Relaxed structures from a DFT study of these cases:
- the sublimation Nb2(C6H7P)4Cl8(s) → Nb2(C6H7P)4Cl8(g) (C6H7P has SMILES Pc1ccccc1); molecular crystal, 4 formula units per primitive cell
- the sublimation 1/2 Nb2(C6H7P)4Cl8(s) → NbC12Cl4H14P2(g) (C6H7P has SMILES Pc1ccccc1); molecular crystal, 4 formula units per primitive cell
- solid Nb2(C6H7P)4Cl8 (C6H7P has SMILES Pc1ccccc1); molecular crystal, 4 formula units per primitive cell
- gaseous Nb2(C6H7P)4Cl8 (C6H7P has SMILES Pc1ccccc1); 4 formula units per primitive cell
- gaseous NbC12Cl4H14P2, the monomer of Nb2(C6H7P)4Cl8 (C6H7P has SMILES Pc1ccccc1); 4 formula units per primitive cell

They can include metastable forms, forms that only their symmetry keeps from distorting, and reference structures, such as a clean host or a free molecule. Many lattices were held, and may come from another functional.

The crystal (Nb2(C6H7P)4Cl8), relaxed in rev-vdW-DF2 with the lattice free:
{"group": "Pbca", "cell": {"a": 8.732, "b": 17.304, "c": 21.618}, "sites": [["C", "8c", 0.0221, 0.1908, 0.211], ["C", "8c", 0.037, 0.2417, 0.5934], ["C", "8c", 0.0928, 0.7306, 0.8693], ["C", "8c", 0.0987, 0.0841, 0.8405], ["C", "8c", 0.0997, 0.7356, 0.3108], ["C", "8c", 0.1, 0.1285, 0.7866], ["C", "8c", 0.153, 0.1813, 0.1746], ["C", "8c", 0.1609, 0.2153, 0.1162], ["C", "8c", 0.1649, 0.0103, 0.8408], ["C", "8c", 0.1687, 0.1001, 0.733], ["C", "8c", 0.2344, 0.5182, 0.2868], ["C", "8c", 0.2357, 0.0266, 0.7331], ["Cl", "8c", 0.0037, 0.0411, 0.592], ["Cl", "8c", 0.0582, 0.146, 0.3885], ["Cl", "8c", 0.1775, 0.6152, 0.5354], ["Cl", "8c", 0.2042, 0.567, 0.0184], ["H", "8c", 0.0147, 0.1635, 0.2566], ["H", "8c", 0.0388, 0.5079, 0.4434], ["H", "8c", 0.0431, 0.1066, 0.8821], ["H", "8c", 0.0456, 0.1853, 0.7867], ["H", "8c", 0.0983, 0.6163, 0.3967], ["H", "8c", 0.0999, 0.736, 0.008], ["H", "8c", 0.1444, 0.2436, 0.9862], ["H", "8c", 0.1696, 0.1348, 0.6907], ["H", "8c", 0.1896, 0.6963, 0.886], ["H", "8c", 0.2014, 0.7442, 0.2822], ["H", "8c", 0.211, 0.5043, 0.691], ["H", "8c", 0.2122, 0.0752, 0.2872], ["H", "8c", 0.2365, 0.7066, 0.0883], ["H", "8c", 0.2495, 0.1463, 0.1908], ["Nb", "8c", 0.0915, 0.0618, 0.4816], ["P", "8c", 0.0396, 0.2052, 0.5147], ["P", "8c", 0.1627, 0.544, 0.4125]]}

A free molecule (24 C, 8 Cl, 28 H, 2 Nb and 4 P atoms), relaxed in rev-vdW-DF2:
66
pbc="F F F"
H 0.486 5.019 -5.797
H -4.637 -4.405 4.442
H -0.486 -5.019 5.797
H 4.637 4.405 -4.442
H -1.801 4.033 -5.831
H 1.769 5.106 -3.662
H -4.373 -5.392 2.167
H -4.326 -1.956 4.774
H 1.801 -4.033 5.831
H -1.769 -5.106 3.662
H 4.373 5.392 -2.167
H 4.326 1.956 -4.774
H -2.804 3.143 -3.743
H 0.779 4.214 -1.576
H -3.826 -3.936 0.238
H -3.779 -0.493 2.847
H 2.804 -3.143 3.743
H -0.779 -4.214 1.576
H 3.826 3.936 -0.238
H 3.779 0.493 -2.847
H -3.166 3.165 -1.151
H -1.442 3.926 -0.04
H -3.527 -2.028 -1.064
H -4.598 -0.325 -0.222
H 3.166 -3.165 1.151
H 1.442 -3.926 0.04
H 3.527 2.028 1.064
H 4.598 0.325 0.222
Cl -2.844 1.583 1.352
Cl -2.583 0.431 -2.368
Cl 2.844 -1.583 -1.352
Cl 2.583 -0.431 2.368
Cl -0.476 -1.823 -1.05
Cl 0.652 0.858 -1.821
Cl 0.476 1.823 1.05
Cl -0.652 -0.858 1.821
C 0.044 4.631 -4.877
C -4.392 -3.764 3.592
C -0.044 -4.631 4.877
C 4.392 3.764 -3.592
C -1.238 4.079 -4.897
C 0.762 4.685 -3.681
C -4.244 -4.318 2.319
C -4.222 -2.391 3.778
C 1.238 -4.079 4.897
C -0.762 -4.685 3.681
C 4.244 4.318 -2.319
C 4.222 2.391 -3.778
C -1.805 3.583 -3.723
C 0.204 4.186 -2.505
C -3.936 -3.497 1.233
C -3.918 -1.565 2.696
C 1.805 -3.583 3.723
C -0.204 -4.186 2.505
C 3.936 3.497 -1.233
C 3.918 1.565 -2.696
C -1.089 3.641 -2.519
C -3.785 -2.114 1.411
C 1.089 -3.641 2.519
C 3.785 2.114 -1.411
P -1.78 2.935 -0.998
P -3.406 -1.066 -0.032
P 1.78 -2.935 0.998
P 3.406 1.066 0.032
Nb -1.289 0.472 -0.24
Nb 1.289 -0.472 0.24

A free molecule (24 C, 8 Cl, 28 H, 2 Nb and 4 P atoms), relaxed in rev-vdW-DF2:
66
pbc="F F F"
H 1.436 -5.56 -4.908
H -1.162 2.947 6.857
H 5.033 4.789 2.966
H -5.307 -2.176 -4.915
H -0.891 -4.687 -4.749
H 2.892 -5.587 -2.888
H 1.031 3.348 5.749
H -2.393 0.822 6.443
H 5.122 4.632 0.482
H 2.872 4.451 4.155
H -5.621 0.133 -4.037
H -3.012 -3.112 -5.154
H -1.753 -3.827 -2.586
H 2.039 -4.729 -0.723
H 1.983 1.641 4.217
H -1.45 -0.888 4.914
H 3.067 4.12 -0.81
H 0.81 3.939 2.869
H -3.656 1.497 -3.381
H -1.039 -1.754 -4.5
H -0.262 -4.504 1.011
H -1.946 -3.713 -0.14
H 2.401 -0.63 3.381
H 0.961 -2.169 3.969
H -0.701 4.029 0.934
H 0.21 4.51 -0.996
H -0.91 2.163 -3.984
H 0.245 0.315 -4.175
Cl -1.592 -2.104 2.345
Cl 2.085 -2.6 1.164
Cl 1.619 2.158 -2.276
Cl -2.112 2.545 -1.233
Cl 1.888 0.72 0.693
Cl 0.999 -1.064 -1.56
Cl -1.889 -0.714 -0.697
Cl -0.999 1.058 1.564
C 1.056 -5.187 -3.955
C -0.742 2.193 6.189
C 4.126 4.57 2.399
C -4.44 -1.576 -4.633
C -0.248 -4.696 -3.866
C 1.872 -5.204 -2.822
C 0.487 2.418 5.565
C -1.431 1.001 5.958
C 4.176 4.483 1.006
C 2.914 4.378 3.065
C -4.616 -0.28 -4.142
C -3.153 -2.101 -4.765
C -0.736 -4.221 -2.648
C 1.391 -4.73 -1.601
C 1.026 1.456 4.711
C -0.899 0.034 5.105
C 3.02 4.204 0.277
C 1.754 4.099 2.342
C -3.513 0.492 -3.781
C -2.044 -1.334 -4.406
C 0.08 -4.24 -1.507
C 0.337 0.255 4.48
C 1.8 4.015 0.943
C -2.218 -0.031 -3.916
P -0.553 -3.522 0.036
P 1.02 -0.931 3.287
P 0.292 3.553 0.042
P -0.759 0.9 -3.365
Nb 0.117 -1.113 0.83
Nb -0.117 1.113 -0.83

A free molecule (12 C, 4 Cl, 14 H, 1 Nb and 2 P atoms, net moment 1 μB), relaxed in rev-vdW-DF2:
33
pbc="F F F"
H -5.297 3.267 3.424
H 3.174 -4.302 -4.677
H -3.173 3.045 4.706
H -5.259 3.204 0.934
H 1.292 -5.138 -3.274
H 4.545 -2.376 -3.896
H -1.02 2.764 3.509
H -3.113 2.908 -0.272
H 0.773 -4.049 -1.108
H 4.044 -1.288 -1.725
H 0.586 3.153 1.504
H -0.407 3.438 -0.422
H 1.694 -2.81 1.182
H 3.211 -1.301 0.736
Cl 2.013 1.18 -0.872
Cl 0.603 0.096 2.415
Cl -1.146 -1.956 0.136
Cl -1.401 0.713 -1.638
C -4.35 3.144 2.895
C 2.952 -3.826 -3.72
C -3.16 3.021 3.615
C -4.33 3.11 1.499
C 1.898 -4.296 -2.934
C 3.722 -2.747 -3.283
C -1.948 2.867 2.943
C -3.123 2.952 0.819
C 1.61 -3.69 -1.712
C 3.444 -2.137 -2.06
C -1.924 2.839 1.54
C 2.389 -2.612 -1.266
P -0.369 2.527 0.664
P 1.952 -1.755 0.27
Nb 0.118 0.058 0.07

A free molecule (12 C, 4 Cl, 14 H, 1 Nb and 2 P atoms, net moment 1 μB), relaxed in rev-vdW-DF2:
33
pbc="F F F"
H 3.678 0.247 3.805
H 1.687 2.995 -2.591
H 1.834 -1.22 4.614
H 3.318 1.721 1.831
H -0.75 3.135 -3.09
H 2.706 0.799 -1.991
H -0.354 -1.233 3.443
H 1.125 1.733 0.669
H -2.163 1.101 -2.989
H 1.301 -1.237 -1.876
H -1.189 1.231 0.161
H -2.233 0.894 2.013
H -2.567 -1.469 -3.21
H -0.823 -2.697 -2.81
Cl -0.197 -2.849 0.38
Cl -3.599 -3.911 -0.617
Cl -2.936 -2.488 2.533
Cl -3.983 -0.442 -0.387
C 2.712 0.254 3.297
C 1.067 2.097 -2.545
C 1.678 -0.568 3.752
C 2.511 1.079 2.19
C -0.299 2.176 -2.825
C 1.638 0.867 -2.21
C 0.445 -0.571 3.1
C 1.277 1.088 1.538
C -1.094 1.031 -2.773
C 0.849 -0.282 -2.153
C 0.237 0.267 1.994
C -0.522 -0.208 -2.443
P -1.359 0.205 1.128
P -1.584 -1.663 -2.204
Nb -2.411 -2.081 0.268
